Relaxed structures from a DFT study of these cases:
- Re (P63/mmc)
- pseudomorphic Re on bare cubic TaN(100)

They can include metastable forms and reference structures, such as a clean host or a free molecule. Learned potentials proposed many of the starting structures, and made any amorphous part.

Whole layers (N3ReTa3, net moment 0.3 μB), relaxed in r2SCAN+rVV10 with the first 2 atoms held:
7
Lattice="3.1022 0 0 0 3.1022 0 0 0 26.5" pbc="T T F"
Ta 0 0 2
N 1.551 1.551 2
Ta 1.551 1.551 4.105
N 0 0 4.277
N 1.551 1.551 6.287
Ta 0 0 6.657
Re 1.551 1.551 8.331

Whole layers (N3ReTa3), relaxed in r2SCAN+rVV10 with the first 2 atoms held:
7
Lattice="3.1022 0 0 0 3.1022 0 0 0 26.5" pbc="T T F"
Ta 0 0 2
N 1.551 1.551 2
N 0 0 4.168
Ta 1.551 1.551 4.166
N 1.551 1.551 6.32
Ta 0 0 6.911
Re 0 0 9.198

Whole layers (N3ReTa3, net moment 0.7 μB), relaxed in r2SCAN+rVV10 with the first 2 atoms held:
7
Lattice="3.1022 0 0 0 3.1022 0 0 0 26.5" pbc="T T F"
Ta 0 0 2
N 1.551 1.551 2
N 0 0 4.036
Ta 1.551 1.551 4.274
Ta 0 0 6.372
N 1.551 1.551 7.174
Re 0 1.551 8.522

Whole layers (N3ReTa3), relaxed in PBEsol with the first 2 atoms held:
7
Lattice="3.1022 0 0 0 3.1022 0 0 0 26.5" pbc="T T F"
Ta 0 0 2
N 1.551 1.551 2
Ta 1.552 1.552 4.104
N 0.001 0.001 4.241
N 1.552 1.552 6.277
Ta 0.001 0.001 6.568
Re 1.552 1.552 8.277

Whole layers (N3ReTa3), relaxed in rev-vdW-DF2 with the first 2 atoms held:
7
Lattice="3.1022 0 0 0 3.1022 0 0 0 26.5" pbc="T T F"
Ta 0 0 2
N 1.551 1.551 2
Ta 1.262 1.261 4.107
N 2.799 2.798 4.343
N 1.25 1.25 6.329
Ta 2.806 2.805 6.656
Re 1.245 1.245 8.373

Whole layers (N3ReTa3), relaxed in RPBE with the first 2 atoms held:
7
Lattice="3.1022 0 0 0 3.1022 0 0 0 26.5" pbc="T T F"
Ta 0 0 2
N 1.551 1.551 2
Ta 1.185 1.185 4.246
N 2.731 2.73 4.767
N 1.178 1.176 6.659
Ta 2.729 2.727 6.996
Re 1.168 1.166 8.746

Whole layers (N3ReTa3), relaxed in r2SCAN+rVV10 with the first 2 atoms held:
7
Lattice="3.1022 0 0 0 3.1022 0 0 0 26.5" pbc="T T F"
Ta 0 0 2
N 1.551 1.551 2
Ta 1.173 1.93 4.096
N 2.714 0.389 4.392
N 1.171 1.933 6.325
Ta 2.725 0.379 6.678
Re 1.147 1.96 8.372

Whole layers (N3ReTa3), relaxed in r2SCAN+rVV10 with the first 2 atoms held:
7
Lattice="3.1022 0 0 0 3.1022 0 0 0 26.5" pbc="T T F"
Ta 0 0 2
N 1.551 1.551 2
Ta 1.173 1.172 4.095
N 2.714 2.713 4.391
N 1.17 1.169 6.324
Ta 2.724 2.724 6.677
Re 1.143 1.142 8.372

Whole layers (N3Re2Ta3), relaxed in r2SCAN+rVV10 with the first 2 atoms held:
8
Lattice="3.1022 0 0 0 3.1022 0 0 0 26.5" pbc="T T F"
Ta 0 0 2
N 1.551 1.551 2
Ta 1.551 1.551 4.136
N 0 0 4.194
N 1.551 1.551 6.35
Ta 0 0 6.79
Re 0 0 9.339
Re 1.551 1.551 10.614

Whole layers (N3Re2Ta3), relaxed in r2SCAN+rVV10 with the first 2 atoms held:
8
Lattice="3.1022 0 0 0 3.1022 0 0 0 26.5" pbc="T T F"
Ta 0 0 2
N 1.551 1.551 2
N 0 0 4.045
Ta 1.551 1.551 4.313
Ta 0 0 6.435
N 1.551 1.551 6.568
Re 0 1.551 8.984
Re 1.551 0 10.235

Whole layers (N3Re2Ta3), relaxed in r2SCAN+rVV10 with the first 2 atoms held:
8
Lattice="3.1022 0 0 0 3.1022 0 0 0 26.5" pbc="T T F"
Ta 0 0 2
N 1.551 1.551 2
Ta 1.145 1.143 4.184
N 2.701 2.698 4.711
N 1.159 1.155 6.572
Ta 2.711 2.708 6.84
Re 1.155 1.151 8.72
Re 2.706 2.702 10.089

Whole layers (N3Re2Ta3), relaxed in r2SCAN+rVV10 with the first 2 atoms held:
8
Lattice="3.1022 0 0 0 3.1022 0 0 0 26.5" pbc="T T F"
Ta 0 0 2
N 1.551 1.551 2
Ta 1.957 1.96 4.184
N 0.402 0.405 4.71
N 1.945 1.948 6.572
Ta 0.393 0.396 6.84
Re 1.949 1.954 8.72
Re 0.398 0.402 10.089

Whole layers (N3Re2Ta3), relaxed in PBEsol with the first 2 atoms held:
8
Lattice="3.1022 0 0 0 3.1022 0 0 0 26.5" pbc="T T F"
Ta 0 0 2
N 1.551 1.551 2
Ta 1.551 1.551 4.094
N 0 0 4.246
N 1.551 1.551 6.32
Ta 0 0 6.48
Re 1.551 1.551 8.392
Re 0 0 9.752

Whole layers (N3Re2Ta3), relaxed in rev-vdW-DF2 with the first 2 atoms held:
8
Lattice="3.1022 0 0 0 3.1022 0 0 0 26.5" pbc="T T F"
Ta 0 0 2
N 1.551 1.551 2
Ta 1.551 1.551 4.11
N 0 0 4.336
N 1.551 1.551 6.386
Ta 0 0 6.586
Re 1.551 1.551 8.498
Re 0 0 9.898

Whole layers (N3Re2Ta3), relaxed in r2SCAN+rVV10 with the first 2 atoms held:
8
Lattice="3.1022 0 0 0 3.1022 0 0 0 26.5" pbc="T T F"
Ta 0 0 2
N 1.551 1.551 2
Ta 1.551 1.551 4.088
N 0 0 4.34
N 1.551 1.551 6.354
Ta 0 0 6.596
Re 1.551 1.551 8.467
Re 0 0 9.834

Whole layers (N3Re2Ta3), relaxed in r2SCAN+rVV10 with the first 2 atoms held:
8
Lattice="3.1022 0 0 0 3.1022 0 0 0 26.5" pbc="T T F"
Ta 0 0 2
N 1.551 1.551 2
Ta 1.551 1.551 4.227
N 0 0 4.857
N 1.551 1.551 6.706
Ta 0 0 6.967
Re 1.551 1.551 8.857
Re 0 0 10.226

Whole layers (N3Re2Ta3), relaxed in PBEsol with the first 2 atoms held:
8
Lattice="3.1022 0 0 0 3.1022 0 0 0 26.5" pbc="T T F"
Ta 0 0 2
N 1.551 1.551 2
Ta 1.551 1.551 4.197
N 0 0 4.795
N 1.551 1.551 6.662
Ta 0 0 6.897
Re 1.551 1.551 8.794
Re 0 0 10.158

Whole layers (N3Re2Ta3), relaxed in PBEsol with the first 2 atoms held:
8
Lattice="3.1022 0 0 0 3.1022 0 0 0 26.5" pbc="T T F"
Ta 0 0 2
N 1.551 1.551 2
Ta 1.912 1.906 4.164
N 0.356 0.349 4.671
N 1.895 1.886 6.546
Ta 0.343 0.334 6.786
Re 1.9 1.889 8.677
Re 0.348 0.337 10.041

Whole layers (N3Re2Ta3), relaxed in rev-vdW-DF2 with the first 2 atoms held:
8
Lattice="3.1022 0 0 0 3.1022 0 0 0 26.5" pbc="T T F"
Ta 0 0 2
N 1.551 1.551 2
Ta 1.551 1.551 4.227
N 0 0 4.856
N 1.551 1.551 6.731
Ta 0 0 6.972
Re 1.551 1.551 8.888
Re 0 0 10.283

Whole layers (N3Re2Ta3), relaxed in rev-vdW-DF2 with the first 2 atoms held:
8
Lattice="3.1022 0 0 0 3.1022 0 0 0 26.5" pbc="T T F"
Ta 0 0 2
N 1.551 1.551 2
Ta 1.913 1.906 4.21
N 0.353 0.346 4.769
N 1.897 1.891 6.643
Ta 0.346 0.339 6.894
Re 1.899 1.892 8.801
Re 0.349 0.341 10.198

Whole layers (N3Re2Ta3), relaxed in RPBE with the first 2 atoms held:
8
Lattice="3.1022 0 0 0 3.1022 0 0 0 26.5" pbc="T T F"
Ta 0 0 2
N 1.551 1.551 2
Ta 1.551 1.551 4.252
N 0 0 4.949
N 1.551 1.551 6.881
Ta 0 0 7.096
Re 1.551 1.551 9.047
Re 0 0 10.467

Whole layers (N3Re2Ta3), relaxed in RPBE with the first 2 atoms held:
8
Lattice="3.1022 0 0 0 3.1022 0 0 0 26.5" pbc="T T F"
Ta 0 0 2
N 1.551 1.551 2
Ta 1.86 1.242 4.25
N 0.292 2.81 4.881
N 1.842 1.259 6.795
Ta 0.291 2.81 7.033
Re 1.843 1.257 8.969
Re 0.292 2.808 10.391

Whole layers (N3Re3Ta3), relaxed in r2SCAN+rVV10 with the first 2 atoms held:
9
Lattice="3.1022 0 0 0 3.1022 0 0 0 26.5" pbc="T T F"
Ta 0 0 2
N 1.551 1.551 2
Ta 1.551 1.551 4.096
N 0 0 4.323
N 1.551 1.551 6.309
Ta 0 0 6.632
Re 1.551 1.551 8.41
Re 0 0 10.099
Re 1.551 1.551 11.357

Whole layers (N3Re3Ta3), relaxed in r2SCAN+rVV10 with the first 2 atoms held:
9
Lattice="3.1022 0 0 0 3.1022 0 0 0 26.5" pbc="T T F"
Ta 0 0 2
N 1.551 1.551 2
Ta 1.551 1.551 4.247
N 0 0 4.84
N 1.551 1.551 6.639
Ta 0 0 6.975
Re 1.551 1.551 8.773
Re 0 0 10.439
Re 1.551 1.551 11.714

Whole layers (N3Re3Ta3), relaxed in PBEsol with the first 2 atoms held:
9
Lattice="3.1022 0 0 0 3.1022 0 0 0 26.5" pbc="T T F"
Ta 0 0 2
N 1.551 1.551 2
Ta 1.231 1.231 4.081
N 2.775 2.775 4.35
N 1.244 1.244 6.299
Ta 2.795 2.795 6.579
Re 1.233 1.233 8.376
Re 2.787 2.787 10.053
Re 1.236 1.236 11.316

Whole layers (N3Re3Ta3), relaxed in PBEsol with the first 2 atoms held:
9
Lattice="3.1022 0 0 0 3.1022 0 0 0 26.5" pbc="T T F"
Ta 0 0 2
N 1.551 1.551 2
Ta 1.557 1.554 4.097
N 0.006 0.003 4.265
N 1.558 1.554 6.287
Ta 0.007 0.003 6.544
Re 1.559 1.555 8.351
Re 0.008 0.003 10.029
Re 1.559 1.555 11.288

Whole layers (N3Re3Ta3), relaxed in rev-vdW-DF2 with the first 2 atoms held:
9
Lattice="3.1022 0 0 0 3.1022 0 0 0 26.5" pbc="T T F"
Ta 0 0 2
N 1.551 1.551 2
Ta 1.17 1.17 4.209
N 2.714 2.714 4.706
N 1.168 1.168 6.554
Ta 2.718 2.718 6.87
Re 1.167 1.167 8.681
Re 2.714 2.714 10.369
Re 1.168 1.168 11.663

Whole layers (N3Re3Ta3), relaxed in RPBE with the first 2 atoms held:
9
Lattice="3.1022 0 0 0 3.1022 0 0 0 26.5" pbc="T T F"
Ta 0 0 2
N 1.551 1.551 2
Ta 1.207 1.207 4.263
N 2.76 2.76 4.845
N 1.208 1.208 6.72
Ta 2.758 2.758 7.028
Re 1.207 1.207 8.868
Re 2.754 2.754 10.581
Re 1.208 1.208 11.901

Whole layers (N3Re3Ta3), relaxed in r2SCAN+rVV10 with the first 2 atoms held:
9
Lattice="3.1022 0 0 0 3.1022 0 0 0 26.5" pbc="T T F"
Ta 0 0 2
N 1.551 1.551 2
Ta 1.957 1.958 4.136
N 0.415 0.417 4.547
N 1.957 1.959 6.414
Ta 0.405 0.408 6.746
Re 1.958 1.961 8.532
Re 0.413 0.417 10.21
Re 1.958 1.961 11.478

Whole layers (N3Re3Ta3), relaxed in r2SCAN+rVV10 with the first 2 atoms held:
9
Lattice="3.1022 0 0 0 3.1022 0 0 0 26.5" pbc="T T F"
Ta 0 0 2
N 1.551 1.551 2
Ta 1.145 1.145 4.139
N 2.687 2.687 4.554
N 1.145 1.145 6.418
Ta 2.696 2.696 6.751
Re 1.143 1.143 8.537
Re 2.69 2.69 10.215
Re 1.144 1.144 11.482
